Relaxed point defects in Hf7TiO16 (P-1)

Each is one defect in a periodic cell, named by the atoms that it adds and removes. Nearby atoms may have rearranged, and its site needn't be the most stable one. Unless it was free, the lattice is the bulk crystal's, which may come from another functional.

Mo in place of one Hf atom (Hf27MoO64Ti4, atomic moments summing to 1.9 μB), loosely relaxed in r2SCAN:
96
Lattice="5.0514 -3.9134 -7.8987 -6.2215 -8.1871 0.0004 -5.5489 4.2761 -7.8934" pbc="T T T"
O -5.453 -6.655 -14.898
O -2.345 -2.584 -14.948
O -5.461 -3.896 -13.895
O -2.32 0.168 -13.944
Hf -6.497 -7.729 -13.551
Hf -3.357 -3.655 -13.575
O -4.539 -8.376 -12.952
O -1.414 -4.347 -12.982
Hf -6.305 -4.644 -12.107
Hf -3.166 -0.527 -12.13
O -4.086 -5.031 -11.958
O -1.003 -0.913 -11.919
O -2.856 -2.634 -11.77
O -6.001 -6.7 -11.732
Hf -3.781 -7.094 -11.584
Hf -0.694 -3.015 -11.559
O -2.654 -8.798 -10.996
O -8.065 -4.735 -10.951
O -4.855 -0.609 -10.997
O 0.401 -4.758 -10.922
O -5.552 -3.372 -10.726
O -2.447 0.8 -10.704
Hf -3.581 -4.012 -10.139
Hf -0.507 0.112 -10.113
O -2.573 -6.022 -9.989
O -7.964 -1.956 -9.992
O 0.457 -1.95 -9.991
O -4.768 2.164 -9.982
O -4.639 -7.826 -9.776
O -1.535 -3.714 -9.747
Hf -3.693 -9.881 -9.591
Ti -8.955 -5.803 -9.629
Ti -0.508 -5.808 -9.643
Hf -5.886 -1.688 -9.588
O -1.76 -10.529 -9.02
O -7.122 -6.377 -9.041
O 1.29 -6.415 -9.021
O -3.951 -2.33 -9.028
O -4.625 -5.08 -8.785
O -1.507 -0.955 -8.731
Hf -3.468 -6.776 -8.185
Hf -8.81 -2.705 -8.165
Hf -0.396 -2.707 -8.172
Hf -5.668 1.411 -8.174
O -1.311 -7.172 -8.004
O 1.796 -3.052 -7.976
O -6.609 -3.041 -7.964
O -3.495 1.029 -8.006
O -3.219 -8.853 -7.796
O -8.524 -4.78 -7.811
O -0.119 -4.787 -7.829
O -5.406 -0.658 -7.789
Hf -1.06 -9.243 -7.618
Hf -6.316 -5.115 -7.622
Hf 2.088 -5.118 -7.63
Hf -3.248 -1.051 -7.614
O -5.213 -6.864 -7.073
O -2.091 -2.74 -7.009
O -2.764 -5.488 -6.783
O -8.011 -1.414 -6.773
O 0.408 -1.412 -6.776
O -4.956 2.693 -6.767
Hf -0.845 -6.136 -6.207
Hf -3.022 2.049 -6.198
Ti -6.198 -2.018 -6.145
Ti 2.217 -1.997 -6.14
O -5.186 -4.101 -6.05
O -2.074 0.003 -6.023
O -1.954 -9.987 -5.805
O -7.165 -5.883 -5.791
O 1.231 -5.876 -5.812
O -4.143 -1.801 -5.806
Hf -6.2 -7.926 -5.677
Hf -3.139 -3.82 -5.66
O -4.266 -8.611 -5.09
O -1.176 -4.457 -5.072
O -7.111 -3.068 -4.868
O 1.293 -3.071 -4.868
O -1.905 -7.204 -4.775
O -4.057 0.966 -4.797
Hf -6.011 -4.815 -4.231
Hf -2.928 -0.735 -4.212
O -0.72 -1.122 -4.064
O -3.864 -5.198 -4.046
O -5.674 -6.926 -3.845
O -2.637 -2.799 -3.839
Hf -0.429 -3.186 -3.692
Mo -3.542 -7.312 -3.635
O -5.301 -3.484 -2.813
O -2.17 0.55 -2.844
Hf -3.371 -4.191 -2.228
Hf -0.214 -0.102 -2.245
O -1.286 -3.926 -1.875
O -4.389 -8.001 -1.833
O -1.269 -1.175 -0.894
O -4.37 -5.235 -0.825

Mo in place of one Hf atom (Hf27MoO64Ti4, charge -2), loosely relaxed in r2SCAN:
96
Lattice="5.0514 -3.9134 -7.8987 -6.2215 -8.1871 0.0004 -5.5489 4.2761 -7.8934" pbc="T T T"
O -2.34 -2.584 -14.955
O -5.444 -6.644 -14.879
O -2.301 0.136 -13.959
O -5.444 -3.9 -13.911
Hf -3.354 -3.644 -13.577
Hf -6.503 -7.723 -13.548
O -1.413 -4.332 -12.979
O -4.545 -8.383 -12.938
Hf -6.327 -4.617 -12.114
Hf -3.165 -0.501 -12.139
O -4.087 -5.021 -11.961
O -0.989 -0.916 -11.935
O -2.858 -2.625 -11.769
O -5.998 -6.688 -11.731
Hf -3.785 -7.088 -11.58
Hf -0.693 -3.009 -11.568
O -2.658 -8.79 -10.984
O -4.857 -0.612 -10.994
O -8.024 -4.676 -10.903
O 0.41 -4.74 -10.929
O -5.54 -3.351 -10.732
O -2.432 0.791 -10.742
Hf -3.585 -4.002 -10.146
Hf -0.528 0.133 -10.12
O -2.59 -6.014 -9.998
O -7.954 -1.93 -9.975
O 0.45 -1.935 -10.002
O -4.814 2.153 -10.004
O -4.646 -7.82 -9.771
O -1.539 -3.701 -9.752
Hf -3.7 -9.885 -9.587
Ti -8.974 -5.75 -9.643
Ti -0.497 -5.811 -9.632
Hf -5.894 -1.677 -9.587
O -1.764 -10.53 -9.009
O -7.114 -6.377 -9.027
O 1.299 -6.42 -9.02
O -3.951 -2.329 -9.018
O -4.628 -5.068 -8.79
O -1.519 -0.956 -8.745
Hf -3.466 -6.767 -8.194
Hf -8.804 -2.704 -8.171
Hf -0.392 -2.703 -8.181
Hf -5.669 1.424 -8.185
O -1.316 -7.171 -8.008
O 1.777 -3.066 -8.034
O -6.602 -3.036 -7.976
O -3.506 1.031 -8.004
O -3.22 -8.844 -7.802
O -8.502 -4.758 -7.754
O -0.121 -4.779 -7.828
O -5.408 -0.652 -7.787
Hf -1.058 -9.246 -7.609
Hf -6.325 -5.112 -7.629
Hf 2.084 -5.105 -7.63
Hf -3.245 -1.042 -7.614
O -5.198 -6.848 -7.064
O -2.083 -2.731 -7.009
O -2.762 -5.467 -6.805
O -8.009 -1.408 -6.769
O 0.388 -1.385 -6.803
O -4.949 2.706 -6.78
Hf -0.852 -6.14 -6.198
Ti -6.198 -2.02 -6.155
Hf -3.016 2.06 -6.211
O -5.191 -4.082 -6.056
Ti 2.201 -1.927 -6.139
O -2.066 0.02 -6.03
O -1.936 -9.984 -5.792
O -7.156 -5.88 -5.792
O 1.226 -5.884 -5.822
O -4.122 -1.788 -5.803
Hf -6.193 -7.91 -5.669
Hf -3.142 -3.815 -5.653
O -4.269 -8.625 -5.075
O -1.189 -4.461 -5.067
O -7.126 -3.076 -4.863
O 1.269 -3.1 -4.874
O -1.888 -7.2 -4.81
O -4.056 0.973 -4.807
Hf -6.012 -4.81 -4.226
Hf -2.927 -0.725 -4.216
O -3.865 -5.165 -4.071
O -0.721 -1.113 -4.08
O -5.739 -6.905 -3.828
O -2.633 -2.785 -3.835
Hf -0.414 -3.177 -3.699
Mo -3.574 -7.347 -3.616
O -2.167 0.559 -2.852
O -5.304 -3.494 -2.809
Hf -0.19 -0.095 -2.257
Hf -3.371 -4.212 -2.24
O -1.288 -3.921 -1.876
O -4.402 -8.007 -1.736
O -1.274 -1.163 -0.9
O -4.375 -5.23 -0.817

Mo in place of one Hf atom (Hf27MoO64Ti4, charge -1, atomic moments summing to 0.9 μB), loosely relaxed in r2SCAN:
96
Lattice="5.0514 -3.9134 -7.8987 -6.2215 -8.1871 0.0004 -5.5489 4.2761 -7.8934" pbc="T T T"
O -2.341 -2.587 -14.955
O -5.451 -6.656 -14.899
O -2.313 0.157 -13.95
O -5.455 -3.897 -13.902
Hf -6.498 -7.731 -13.551
Hf -3.35 -3.654 -13.578
O -4.539 -8.381 -12.951
O -1.411 -4.335 -12.986
Hf -6.308 -4.646 -12.109
Hf -3.159 -0.518 -12.128
O -4.083 -5.03 -11.962
O -0.991 -0.919 -11.93
O -2.856 -2.632 -11.77
O -5.994 -6.701 -11.737
Hf -3.777 -7.097 -11.586
Hf -0.691 -3.017 -11.568
O -2.652 -8.804 -10.995
O -8.048 -4.71 -10.956
O -4.862 -0.619 -11.002
O 0.412 -4.745 -10.929
O -5.545 -3.367 -10.734
O -2.446 0.773 -10.712
Hf -3.579 -4.011 -10.145
Hf -0.517 0.121 -10.116
O -2.584 -6.024 -9.999
O -7.964 -1.954 -9.995
O 0.459 -1.946 -9.995
O -4.808 2.154 -10.004
O -4.638 -7.829 -9.777
O -1.534 -3.709 -9.751
Hf -3.693 -9.883 -9.591
Ti -8.954 -5.798 -9.617
Ti -0.506 -5.804 -9.641
Hf -5.884 -1.689 -9.589
O -1.758 -10.533 -9.02
O -7.092 -6.379 -9.037
O 1.3 -6.414 -9.022
O -3.948 -2.331 -9.029
O -4.617 -5.072 -8.784
O -1.506 -0.959 -8.733
Hf -3.465 -6.774 -8.196
Hf -8.808 -2.713 -8.166
Hf -0.391 -2.705 -8.178
Hf -5.662 1.416 -8.185
O -1.312 -7.174 -8.006
O 1.794 -3.056 -7.997
O -6.606 -3.044 -7.981
O -3.503 1.02 -7.998
O -3.217 -8.852 -7.798
O -8.51 -4.77 -7.786
O -0.114 -4.781 -7.827
O -5.406 -0.659 -7.795
Hf -1.06 -9.246 -7.617
Hf -6.317 -5.119 -7.628
Hf 2.088 -5.116 -7.628
Hf -3.246 -1.051 -7.615
O -5.199 -6.86 -7.067
O -2.085 -2.743 -7.015
O -2.761 -5.484 -6.792
O -8.018 -1.416 -6.776
O 0.403 -1.408 -6.784
O -4.953 2.697 -6.774
Hf -0.841 -6.134 -6.211
Ti -6.195 -2.021 -6.158
Hf -3.016 2.051 -6.21
O -5.18 -4.1 -6.054
Ti 2.219 -1.994 -6.145
O -2.068 0.007 -6.029
O -1.937 -9.985 -5.801
O -7.155 -5.889 -5.788
O 1.232 -5.882 -5.817
O -4.121 -1.795 -5.804
Hf -6.197 -7.926 -5.683
Hf -3.135 -3.816 -5.663
O -4.262 -8.606 -5.095
O -1.181 -4.463 -5.071
O -7.117 -3.082 -4.869
O 1.282 -3.087 -4.871
O -1.898 -7.204 -4.794
O -4.049 0.971 -4.803
Hf -6.009 -4.807 -4.233
Hf -2.929 -0.733 -4.219
O -3.859 -5.194 -4.052
O -0.72 -1.117 -4.076
O -5.669 -6.928 -3.842
O -2.631 -2.798 -3.839
Hf -0.421 -3.183 -3.691
Mo -3.534 -7.317 -3.635
O -2.164 0.554 -2.852
O -5.299 -3.493 -2.816
Hf -3.372 -4.19 -2.23
Hf -0.213 -0.11 -2.248
O -1.291 -3.934 -1.874
O -4.395 -7.999 -1.822
O -1.272 -1.168 -0.892
O -4.371 -5.238 -0.828

Mo in place of one Hf atom (Hf55MoO128Ti8, charge +2), relaxed in r2SCAN:
192
Lattice="10.6003 -8.1895 -0.0053 11.2729 4.2737 -7.8992 1.1701 12.1004 7.8983" pbc="T T T"
O 17.233 -1.416 -6.783
O 11.864 2.688 -6.763
Hf 13.8 2.05 -6.209
Ti 19.039 -2.028 -6.144
O 14.739 0.005 -6.02
O 9.457 4.068 -6.026
O 21.092 -1.804 -5.811
O 15.874 2.315 -5.816
Hf 16.837 0.258 -5.69
Hf 11.503 4.371 -5.662
O 18.774 -0.434 -5.09
O 13.462 3.739 -5.074
O 18.12 -3.07 -4.866
O 15.928 5.116 -4.875
O 12.778 0.999 -4.758
O 21.181 0.975 -4.8
Hf 13.893 -0.725 -4.215
Hf 8.609 3.371 -4.221
Hf 17.026 3.379 -4.241
Hf 11.709 7.447 -4.211
O 16.098 -1.113 -4.062
O 19.2 3.013 -4.059
O 13.913 7.062 -4.07
O 10.799 2.982 -3.987
O 8.915 1.274 -3.875
O 17.335 1.283 -3.868
O 14.18 -2.787 -3.829
O 11.994 5.388 -3.822
Hf 16.392 -3.184 -3.695
Hf 11.058 0.876 -3.679
Hf 19.484 0.897 -3.666
Hf 14.211 5.002 -3.691
O 6.912 3.31 -3.092
O 15.34 3.3 -3.102
O 12.144 -0.846 -3.047
O 9.979 7.338 -3.029
O 11.51 -3.455 -2.821
O 14.629 0.533 -2.807
O 6.232 0.553 -2.823
O 9.325 4.696 -2.789
O 17.746 4.711 -2.819
O 12.453 8.728 -2.838
Hf 13.458 -4.153 -2.208
Hf 8.191 -0.083 -2.235
Hf 16.608 -0.103 -2.249
Hf 11.268 4.044 -2.218
Hf 19.685 4.028 -2.22
Hf 14.413 8.086 -2.246
O 9.209 -2.087 -2.107
O 3.813 1.97 -2.098
O 7.007 6.083 -2.089
O 15.413 6.069 -2.091
O 10.038 10.15 -2.093
O 15.533 -3.904 -1.868
O 18.65 0.189 -1.855
O 12.207 1.881 -1.935
O 13.345 4.222 -1.89
O 21.772 4.273 -1.885
O 16.464 8.375 -1.869
Ti 11.227 -1.908 -1.802
O 10.241 0.251 -1.813
Ti 9.05 6.31 -1.752
Ti 17.475 6.302 -1.758
Hf 5.879 2.229 -1.687
Hf 14.337 2.224 -1.69
Hf 12.113 10.413 -1.698
O 13.004 -2.452 -1.083
O 7.824 1.585 -1.114
O 16.231 1.576 -1.119
O 10.86 5.678 -1.112
O 19.285 5.696 -1.124
O 14.045 9.764 -1.136
O 7.151 -1.165 -0.894
O 15.565 -1.166 -0.882
O 10.286 2.866 -0.85
O 18.671 2.946 -0.851
O 13.361 6.998 -0.901
O 21.783 7.019 -0.894
O 12.453 -5.218 -0.838
O 16.486 11.135 -0.844
Hf 8.304 -2.849 -0.291
Hf 2.954 1.202 -0.281
Hf 6.116 5.324 -0.286
Hf 14.526 5.322 -0.284
Hf 9.188 9.394 -0.272
Hf 17.599 9.394 -0.278
Hf 12.335 13.511 -0.283
Mo 11.401 1.235 -0.232
O 10.486 -3.195 -0.103
O 5.165 0.869 -0.071
O 8.278 4.923 -0.119
O 16.681 4.932 -0.113
O 11.391 9.051 -0.071
O 19.814 9.061 -0.061
O 14.495 13.123 -0.108
O 13.559 0.895 -0.033
O 8.577 -4.912 0.095
O 3.244 -0.867 0.057
O 11.64 -0.644 0.062
O 14.772 3.237 0.123
O 6.366 3.256 0.111
O 9.472 7.315 0.06
O 17.879 7.32 0.059
O 12.586 11.435 0.102
Hf 10.717 -5.313 0.281
Hf 5.453 -1.205 0.265
Hf 13.894 -1.202 0.27
Hf 8.508 2.882 0.271
Hf 16.956 2.871 0.278
Hf 11.678 6.981 0.265
Hf 20.089 6.984 0.272
Hf 14.748 11.047 0.276
O 6.58 -2.937 0.84
O 9.8 1.135 0.79
O 4.375 5.249 0.836
O 12.764 5.192 0.808
O 10.596 13.427 0.836
O 1.263 1.178 0.883
O 7.494 9.366 0.896
O 15.901 9.356 0.885
O 12.057 2.422 1.021
O 9.018 -1.551 1.116
O 3.766 2.488 1.116
O 6.825 6.601 1.123
O 15.21 6.596 1.13
O 9.989 10.682 1.114
Hf 10.918 -2.234 1.727
Ti 5.563 1.879 1.737
Hf 8.75 5.96 1.684
Hf 17.158 5.965 1.684
Ti 11.802 10.075 1.733
O 6.592 -0.184 1.848
Ti 14.095 1.865 1.764
O 9.71 3.894 1.842
O 4.412 8.009 1.843
O 12.811 7.977 1.839
O 1.282 3.92 1.883
O 7.499 12.096 1.875
O 12.99 -1.94 2.048
O 7.708 2.072 2.036
O 16.035 2.1 2.1
O 10.824 6.21 2.091
O 19.225 6.224 2.088
O 13.845 10.295 2.091
Hf 3.368 4.163 2.207
Hf 11.757 4.197 2.224
Hf 6.47 8.274 2.243
Hf 14.857 8.289 2.237
Hf 9.586 12.358 2.209
Hf 8.634 0.082 2.257
O 13.693 3.453 2.747
O 10.597 -0.529 2.823
O 5.324 3.468 2.79
O 8.418 7.634 2.827
O 16.807 7.641 2.832
O 11.53 11.672 2.803
O 13.079 0.86 3.001
O 10.885 9.034 3.019
O 7.727 4.866 3.079
O 16.125 4.874 3.091
Hf 8.851 3.185 3.688
Hf 3.562 7.292 3.664
Hf 11.967 7.291 3.654
Hf 6.664 11.377 3.703
O 11.062 2.797 3.811
O 8.861 10.989 3.841
O 5.723 6.908 3.866
O 14.118 6.923 3.892
O 3.865 5.188 4.004
O 12.284 5.184 3.994
O 9.148 1.124 4.057
O 6.956 9.306 4.054
Hf 11.358 0.738 4.21
Hf 6.032 4.808 4.221
Hf 14.439 4.808 4.216
Hf 9.158 8.924 4.203
O 1.871 7.217 4.782
O 10.29 7.228 4.796
O 7.128 3.063 4.853
O 4.918 11.255 4.852
O 9.606 4.466 5.05
O 4.278 8.621 5.082
Hf 11.55 3.817 5.66
Hf 6.221 7.93 5.68
O 7.187 5.873 5.801
O 1.96 9.995 5.803
O 13.597 4.118 6.03
O 8.312 8.196 6.021
Ti 4.01 10.209 6.146
Hf 9.256 6.145 6.207
O 11.193 5.503 6.762
O 5.825 9.611 6.769

Mo in place of one Hf atom (Hf55MoO128Ti8, charge +1, atomic moments summing to 0.9 μB), relaxed in r2SCAN:
192
Lattice="10.6003 -8.1895 -0.0053 11.2729 4.2737 -7.8992 1.1701 12.1004 7.8983" pbc="T T T"
O 17.226 -1.424 -6.783
O 11.865 2.692 -6.772
Ti 19.036 -2.031 -6.15
Hf 13.798 2.046 -6.212
O 14.742 -0.001 -6.027
O 9.451 4.073 -6.037
O 21.089 -1.808 -5.813
O 15.869 2.312 -5.812
Hf 16.832 0.252 -5.689
Hf 11.497 4.37 -5.664
O 18.771 -0.441 -5.095
O 13.457 3.731 -5.071
O 18.118 -3.072 -4.868
O 15.926 5.117 -4.876
O 12.772 0.982 -4.783
O 21.18 0.968 -4.798
Hf 13.893 -0.732 -4.218
Hf 8.608 3.371 -4.227
Hf 17.025 3.377 -4.241
Hf 11.704 7.454 -4.216
O 16.1 -1.12 -4.063
O 13.911 7.063 -4.067
O 10.784 2.988 -4.012
O 19.187 3.001 -4.042
O 8.919 1.274 -3.869
O 17.329 1.277 -3.875
O 14.183 -2.794 -3.837
O 11.993 5.389 -3.83
Hf 16.389 -3.187 -3.694
Hf 11.071 0.881 -3.668
Hf 19.485 0.893 -3.672
Hf 14.208 5.002 -3.694
O 6.911 3.304 -3.1
O 15.336 3.302 -3.102
O 12.165 -0.845 -3.043
O 9.978 7.332 -3.029
O 11.509 -3.456 -2.812
O 6.231 0.546 -2.826
O 14.637 0.541 -2.83
O 9.323 4.689 -2.789
O 17.738 4.713 -2.816
O 12.452 8.727 -2.835
Hf 13.444 -4.154 -2.213
Hf 8.194 -0.095 -2.236
Hf 16.6 -0.104 -2.244
Hf 11.275 4.031 -2.227
Hf 19.679 4.02 -2.222
Hf 14.41 8.084 -2.242
O 9.197 -2.097 -2.097
O 3.813 1.962 -2.097
O 7.004 6.077 -2.086
O 15.414 6.071 -2.094
O 10.037 10.146 -2.093
O 12.205 1.929 -2.015
O 15.532 -3.912 -1.874
O 18.648 0.188 -1.857
O 13.351 4.246 -1.887
O 21.764 4.268 -1.88
O 16.461 8.372 -1.864
Ti 11.231 -1.858 -1.758
O 10.253 0.203 -1.832
Ti 9.054 6.298 -1.751
Ti 17.472 6.3 -1.756
Hf 5.88 2.226 -1.691
Hf 14.315 2.221 -1.698
Hf 12.11 10.41 -1.695
O 13.022 -2.471 -1.1
O 7.828 1.587 -1.13
O 16.224 1.572 -1.12
O 10.863 5.674 -1.11
O 19.282 5.692 -1.125
O 14.042 9.761 -1.132
O 7.148 -1.167 -0.886
O 15.548 -1.168 -0.889
O 18.668 2.943 -0.852
O 13.362 7.002 -0.896
O 21.776 7.014 -0.896
O 12.448 -5.232 -0.841
O 10.302 2.881 -0.827
O 16.481 11.13 -0.845
Hf 8.299 -2.863 -0.289
Hf 2.955 1.201 -0.282
Hf 6.103 5.322 -0.284
Hf 14.523 5.32 -0.288
Hf 9.184 9.391 -0.275
Hf 17.595 9.389 -0.279
Hf 12.333 13.511 -0.285
Mo 11.393 1.263 -0.244
O 10.467 -3.228 -0.108
O 5.163 0.866 -0.07
O 13.529 0.885 -0.066
O 8.273 4.919 -0.111
O 16.679 4.932 -0.113
O 11.387 9.049 -0.071
O 19.803 9.052 -0.069
O 14.492 13.118 -0.11
O 8.56 -4.931 0.098
O 3.242 -0.87 0.056
O 11.62 -0.763 0.089
O 6.36 3.247 0.11
O 14.77 3.239 0.11
O 9.467 7.311 0.059
O 17.877 7.316 0.062
O 12.584 11.434 0.103
Hf 10.711 -5.32 0.28
Hf 5.449 -1.21 0.268
Hf 13.852 -1.198 0.266
Hf 8.513 2.86 0.279
Hf 16.944 2.866 0.277
Hf 11.674 6.979 0.268
Hf 20.085 6.979 0.271
Hf 14.745 11.045 0.279
O 6.563 -2.951 0.833
O 9.743 1.101 0.803
O 4.363 5.244 0.833
O 12.772 5.205 0.816
O 10.597 13.426 0.838
O 1.265 1.174 0.886
O 7.49 9.361 0.89
O 15.9 9.352 0.882
O 8.99 -1.594 1.137
O 12.134 2.439 1.058
O 3.763 2.487 1.117
O 6.816 6.599 1.122
O 15.213 6.597 1.127
O 9.985 10.682 1.114
Hf 10.926 -2.222 1.697
Ti 5.561 1.882 1.735
Hf 8.746 5.957 1.685
Hf 17.157 5.96 1.684
Ti 11.797 10.073 1.739
O 6.587 -0.189 1.847
Ti 14.049 1.868 1.763
O 4.395 8.014 1.84
O 12.808 7.98 1.844
O 1.282 3.918 1.874
O 9.704 3.895 1.854
O 7.502 12.098 1.875
O 13 -1.953 2.073
O 7.686 2.083 2.054
O 16.036 2.104 2.091
O 10.819 6.214 2.087
O 19.225 6.221 2.089
O 13.845 10.291 2.087
Hf 8.639 0.08 2.236
Hf 3.365 4.167 2.209
Hf 11.764 4.187 2.219
Hf 6.457 8.277 2.238
Hf 14.855 8.285 2.237
Hf 9.59 12.355 2.214
O 10.587 -0.542 2.835
O 5.318 3.471 2.793
O 13.701 3.458 2.775
O 8.41 7.635 2.828
O 16.809 7.637 2.828
O 11.53 11.662 2.806
O 13.068 0.85 3.016
O 10.877 9.03 3.02
O 7.722 4.869 3.087
O 16.125 4.875 3.092
Hf 8.847 3.178 3.684
Hf 3.558 7.288 3.665
Hf 11.969 7.3 3.669
Hf 6.659 11.373 3.698
O 11.055 2.792 3.818
O 8.86 10.984 3.838
O 5.718 6.906 3.862
O 14.121 6.916 3.881
O 3.864 5.183 4.015
O 12.28 5.186 4.006
O 9.139 1.118 4.055
O 6.949 9.304 4.054
Hf 11.346 0.73 4.211
Hf 6.027 4.803 4.224
Hf 14.437 4.808 4.222
Hf 9.153 8.919 4.205
O 1.87 7.216 4.793
O 10.28 7.22 4.795
O 7.122 3.062 4.854
O 4.919 11.252 4.859
O 9.597 4.458 5.054
O 4.275 8.619 5.085
Hf 11.547 3.812 5.656
Hf 6.216 7.926 5.678
O 7.18 5.868 5.798
O 1.956 9.993 5.804
O 13.593 4.11 6.033
O 8.302 8.188 6.018
Ti 4.007 10.208 6.146
Hf 9.249 6.138 6.205
O 11.185 5.495 6.762
O 5.821 9.606 6.768
